Relaxed structures: BaCaH2O2At2

In BaCaH2O2At2, every Ca atom was replaced by Mg, Zn or Cd. Each began in the structure of BaCaH2O2At2, and the atoms and the lattice relaxed within its symmetry.

BaCaH2O2At2 (Cm), relaxed in HSE06 (our DFT code):
{"group": "Cm", "cell": {"a": 12.758, "b": 4.422, "c": 7.811, "beta": 109.8}, "sites": [["At", "2a", 0.0925, 0, 0.7721], ["At", "2a", 0.3992, 0.5, 0.1562], ["Ba", "2a", 0.2043, 0, 0.2705], ["Ca", "2a", 0.294, 0.5, 0.7015], ["H", "2a", 0.0934, 0.5, 0.4116], ["H", "2a", 0.4134, 0, 0.6498], ["O", "2a", 0.1691, 0.5, 0.4131], ["O", "2a", 0.3341, 0, 0.6252]]}

BaCaH2O2At2 (Cm), relaxed in r2SCAN (our DFT code):
{"group": "Cm", "cell": {"a": 12.713, "b": 4.427, "c": 7.758, "beta": 109.67}, "sites": [["At", "2a", 0.0917, 0, 0.7671], ["At", "2a", 0.4, 0.5, 0.1592], ["Ba", "2a", 0.2034, 0, 0.2694], ["Ca", "2a", 0.2948, 0.5, 0.7023], ["H", "2a", 0.0922, 0.5, 0.4122], ["H", "2a", 0.4146, 0, 0.6502], ["O", "2a", 0.1685, 0.5, 0.414], ["O", "2a", 0.3348, 0, 0.6257]]}

BaCaH2O2At2 (Cm), relaxed in LDA (VASP):
{"group": "Cm", "cell": {"a": 12.329, "b": 4.289, "c": 7.547, "beta": 110.39}, "sites": [["At", "2a", 0.091, 0, 0.7635], ["At", "2a", 0.4027, 0.5, 0.1639], ["Ba", "2a", 0.2041, 0, 0.2681], ["Ca", "2a", 0.2947, 0.5, 0.7049], ["H", "2a", 0.0833, 0.5, 0.4047], ["H", "2a", 0.4221, 0, 0.6561], ["O", "2a", 0.1645, 0.5, 0.4118], ["O", "2a", 0.3376, 0, 0.6271]]}

BaMgH2O2At2 (Cm), relaxed in PBEsol (our DFT code):
{"group": "Cm", "cell": {"a": 13.249, "b": 4.282, "c": 6.93, "beta": 108.49}, "sites": [["At", "2a", 0.1366, 0, 0.8858], ["At", "2a", 0.4362, 0.5, 0.2723], ["Ba", "2a", 0.3257, 0.5, 0.7364], ["H", "2a", 0.0857, 0.5, 0.3829], ["H", "2a", 0.3689, 0, 0.4655], ["Mg", "2a", 0.1708, 0, 0.3316], ["O", "2a", 0.1607, 0.5, 0.389], ["O", "2a", 0.3154, 0, 0.5364]]}

BaMgH2O2At2 (Cm), relaxed in r2SCAN (our DFT code):
{"group": "Cm", "cell": {"a": 13.608, "b": 4.332, "c": 6.95, "beta": 108.06}, "sites": [["At", "2a", 0.141, 0, 0.8909], ["At", "2a", 0.44, 0.5, 0.2728], ["Ba", "2a", 0.3267, 0.5, 0.733], ["H", "2a", 0.0902, 0.5, 0.393], ["H", "2a", 0.3612, 0, 0.4561], ["Mg", "2a", 0.169, 0, 0.3337], ["O", "2a", 0.1611, 0.5, 0.3921], ["O", "2a", 0.3108, 0, 0.5284]]}

BaMgH2O2At2 (Cm), relaxed in LDA (VASP):
{"group": "Cm", "cell": {"a": 12.984, "b": 4.207, "c": 6.869, "beta": 108.72}, "sites": [["At", "2a", 0.0658, 0, 0.7257], ["At", "2a", 0.3654, 0.5, 0.1151], ["Ba", "2a", 0.1731, 0, 0.2609], ["H", "2a", 0.1271, 0.5, 0.5328], ["H", "2a", 0.4176, 0, 0.6226], ["Mg", "2a", 0.3285, 0.5, 0.6681], ["O", "2a", 0.1827, 0.5, 0.4625], ["O", "2a", 0.3399, 0, 0.6123]]}

BaZnH2O2At2 (Cm), relaxed in PBEsol (our DFT code):
{"group": "Cm", "cell": {"a": 12.98, "b": 4.416, "c": 6.855, "beta": 110.16}, "sites": [["At", "2a", 0.1416, 0, 0.9074], ["At", "2a", 0.4436, 0.5, 0.2874], ["Ba", "2a", 0.3241, 0.5, 0.7314], ["H", "2a", 0.0834, 0.5, 0.3698], ["H", "2a", 0.3657, 0, 0.4613], ["O", "2a", 0.161, 0.5, 0.3839], ["O", "2a", 0.3142, 0, 0.5379], ["Zn", "2a", 0.1664, 0, 0.3209]]}

BaZnH2O2At2 (Cm), relaxed in r2SCAN (our DFT code):
{"group": "Cm", "cell": {"a": 13.201, "b": 4.48, "c": 6.933, "beta": 109.87}, "sites": [["At", "2a", 0.143, 0, 0.9107], ["At", "2a", 0.4456, 0.5, 0.2868], ["Ba", "2a", 0.3239, 0.5, 0.7295], ["H", "2a", 0.0873, 0.5, 0.3715], ["H", "2a", 0.3611, 0, 0.4605], ["O", "2a", 0.1624, 0.5, 0.3845], ["O", "2a", 0.3107, 0, 0.5347], ["Zn", "2a", 0.1659, 0, 0.3217]]}

BaZnH2O2At2 (Cm), relaxed in LDA (VASP):
{"group": "Cm", "cell": {"a": 12.74, "b": 4.331, "c": 6.79, "beta": 110.52}, "sites": [["At", "2a", 0.0586, 0, 0.7104], ["At", "2a", 0.36, 0.5, 0.0939], ["Ba", "2a", 0.1746, 0, 0.265], ["H", "2a", 0.1304, 0.5, 0.5375], ["H", "2a", 0.4199, 0, 0.6347], ["O", "2a", 0.1836, 0.5, 0.4607], ["O", "2a", 0.3399, 0, 0.6181], ["Zn", "2a", 0.3331, 0.5, 0.6796]]}

BaCdH2O2At2 (Cm), relaxed in PBEsol (our DFT code):
{"group": "Cm", "cell": {"a": 13.05, "b": 4.534, "c": 7.007, "beta": 109.53}, "sites": [["At", "2a", 0.0701, 0, 0.7297], ["At", "2a", 0.3646, 0.5, 0.1237], ["Ba", "2a", 0.1755, 0, 0.2729], ["Cd", "2a", 0.335, 0.5, 0.6948], ["H", "2a", 0.1222, 0.5, 0.5154], ["H", "2a", 0.4172, 0, 0.6146], ["O", "2a", 0.1748, 0.5, 0.4429], ["O", "2a", 0.3407, 0, 0.6059]]}

BaCdH2O2At2 (Cm), relaxed in r2SCAN (our DFT code):
{"group": "Cm", "cell": {"a": 13.254, "b": 4.589, "c": 7.105, "beta": 109.09}, "sites": [["At", "2a", 0.0692, 0, 0.7324], ["At", "2a", 0.3646, 0.5, 0.121], ["Ba", "2a", 0.1757, 0, 0.2741], ["Cd", "2a", 0.3351, 0.5, 0.6927], ["H", "2a", 0.1261, 0.5, 0.5152], ["H", "2a", 0.4129, 0, 0.6129], ["O", "2a", 0.1775, 0.5, 0.445], ["O", "2a", 0.339, 0, 0.6068]]}

BaCdH2O2At2 (Cm), relaxed in LDA (VASP):
{"group": "Cm", "cell": {"a": 12.774, "b": 4.459, "c": 6.931, "beta": 109.79}, "sites": [["At", "2a", 0.0726, 0, 0.7274], ["At", "2a", 0.3663, 0.5, 0.1263], ["Ba", "2a", 0.1747, 0, 0.2698], ["Cd", "2a", 0.3338, 0.5, 0.6964], ["H", "2a", 0.1173, 0.5, 0.5132], ["H", "2a", 0.4215, 0, 0.62], ["O", "2a", 0.1716, 0.5, 0.4404], ["O", "2a", 0.3422, 0, 0.6065]]}
